Relaxed surfaces of Pd (Fm-3m)

Miller indices refer to the conventional cell with roughly a = 3.9 Å. A slab's termination, or an adsorbate's site, needn't be the most stable one. Unless it was free, the lattice is the bulk crystal's, which may come from another functional.

A (111) slab (Pd4, net moment 1 μB), relaxed in RPBE:
4
Lattice="2.8158 0 0 -1.4079 2.4386 0 0 0 21.1774" pbc="T T F"
Pd 0 0 7.147
Pd 0 1.626 9.45
Pd 1.408 0.813 11.728
Pd 0 0 14.03

A (111) slab with H added as an adsorbate (HPd28, net moment 8.3 μB), relaxed in RPBE with the first 14 atoms held:
29
Lattice="-1.4079 7.3158 0 -7.0396 2.4386 0 0 0 21.1774" pbc="T T F"
Pd 0 0 5.897
Pd -4.224 2.439 5.897
Pd -1.408 2.439 5.897
Pd -5.632 4.877 5.897
Pd -2.816 4.877 5.897
Pd -7.04 7.316 5.897
Pd -4.224 7.316 5.897
Pd -2.816 1.626 8.2
Pd -7.04 4.064 8.2
Pd -4.224 4.064 8.2
Pd -1.408 4.064 8.2
Pd -5.632 6.503 8.2
Pd -2.816 6.503 8.2
Pd -7.04 8.941 8.2
Pd -1.408 0.814 10.482
Pd -5.633 3.248 10.479
Pd -2.818 3.254 10.479
Pd -7.04 5.69 10.471
Pd -4.225 5.69 10.482
Pd -1.407 5.689 10.482
Pd -5.628 8.129 10.479
Pd -7.015 2.443 12.813
Pd -4.224 2.439 12.774
Pd -1.403 2.453 12.776
Pd -5.647 4.874 12.776
Pd -2.824 4.853 12.813
Pd -7.03 7.304 12.776
Pd -4.24 7.335 12.813
H -2.816 6.503 13.559

A (111) slab with H added as an adsorbate (HPd28, net moment 8.3 μB), relaxed in RPBE with the first 14 atoms held:
29
Lattice="-1.4079 7.3158 0 -7.0396 2.4386 0 0 0 21.1774" pbc="T T F"
Pd 0 0 5.897
Pd -4.224 2.439 5.897
Pd -1.408 2.439 5.897
Pd -5.632 4.877 5.897
Pd -2.816 4.877 5.897
Pd -7.04 7.316 5.897
Pd -4.224 7.316 5.897
Pd -2.816 1.626 8.2
Pd -7.04 4.064 8.2
Pd -4.224 4.064 8.2
Pd -1.408 4.064 8.2
Pd -5.632 6.503 8.2
Pd -2.816 6.503 8.2
Pd -7.04 8.941 8.2
Pd -1.408 0.813 10.487
Pd -5.632 3.251 10.474
Pd -2.815 3.251 10.474
Pd -7.042 5.691 10.477
Pd -4.224 5.691 10.474
Pd -1.406 5.692 10.477
Pd -5.631 8.126 10.477
Pd -4.233 2.447 12.769
Pd -1.4 2.459 12.824
Pd -5.619 4.881 12.769
Pd -2.818 4.865 12.769
Pd -7.04 7.316 12.779
Pd -4.245 7.312 12.824
Pd -8.434 9.738 12.824
H -1.408 0.813 13.579

A (111) slab with O added as an adsorbate (OPd28, net moment 6 μB), relaxed in RPBE with the first 14 atoms held:
29
Lattice="-1.4079 7.3158 0 -7.0396 2.4386 0 0 0 21.1774" pbc="T T F"
Pd 0 0 5.897
Pd -4.224 2.439 5.897
Pd -1.408 2.439 5.897
Pd -5.632 4.877 5.897
Pd -2.816 4.877 5.897
Pd -7.04 7.316 5.897
Pd -4.224 7.316 5.897
Pd -2.816 1.626 8.2
Pd -7.04 4.064 8.2
Pd -4.224 4.064 8.2
Pd -1.408 4.064 8.2
Pd -5.632 6.503 8.2
Pd -2.816 6.503 8.2
Pd -7.04 8.941 8.2
Pd -1.408 0.819 10.47
Pd -5.648 3.23 10.507
Pd -2.826 3.277 10.507
Pd -7.04 5.69 10.458
Pd -4.229 5.687 10.47
Pd -1.403 5.687 10.47
Pd -5.605 8.125 10.507
Pd -4.224 2.439 12.791
Pd -6.984 2.458 12.843
Pd -1.401 2.461 12.76
Pd -2.827 4.819 12.843
Pd -5.655 4.872 12.76
Pd -7.024 7.299 12.76
Pd -4.269 7.355 12.843
O -2.816 6.503 13.921

A (111) slab with O added as an adsorbate (OPd28, net moment 6.5 μB), relaxed in RPBE with the first 14 atoms held:
29
Lattice="-1.4079 7.3158 0 -7.0396 2.4386 0 0 0 21.1774" pbc="T T F"
Pd 0 0 5.897
Pd -4.224 2.439 5.897
Pd -1.408 2.439 5.897
Pd -5.632 4.877 5.897
Pd -2.816 4.877 5.897
Pd -7.04 7.316 5.897
Pd -4.224 7.316 5.897
Pd -2.816 1.626 8.2
Pd -7.04 4.064 8.2
Pd -4.224 4.064 8.2
Pd -1.408 4.064 8.2
Pd -5.632 6.503 8.2
Pd -2.816 6.503 8.2
Pd -7.04 8.941 8.2
Pd -1.408 0.813 10.464
Pd -2.813 3.245 10.48
Pd -5.638 3.252 10.48
Pd -7.052 5.692 10.487
Pd -4.22 5.696 10.48
Pd -1.4 5.7 10.487
Pd -5.627 8.117 10.487
Pd -4.25 2.454 12.762
Pd -2.816 4.846 12.762
Pd -5.605 4.893 12.762
Pd -7.04 7.316 12.787
Pd -1.392 2.487 12.864
Pd -4.274 7.306 12.864
Pd -8.414 9.716 12.864
O -1.408 0.813 13.96
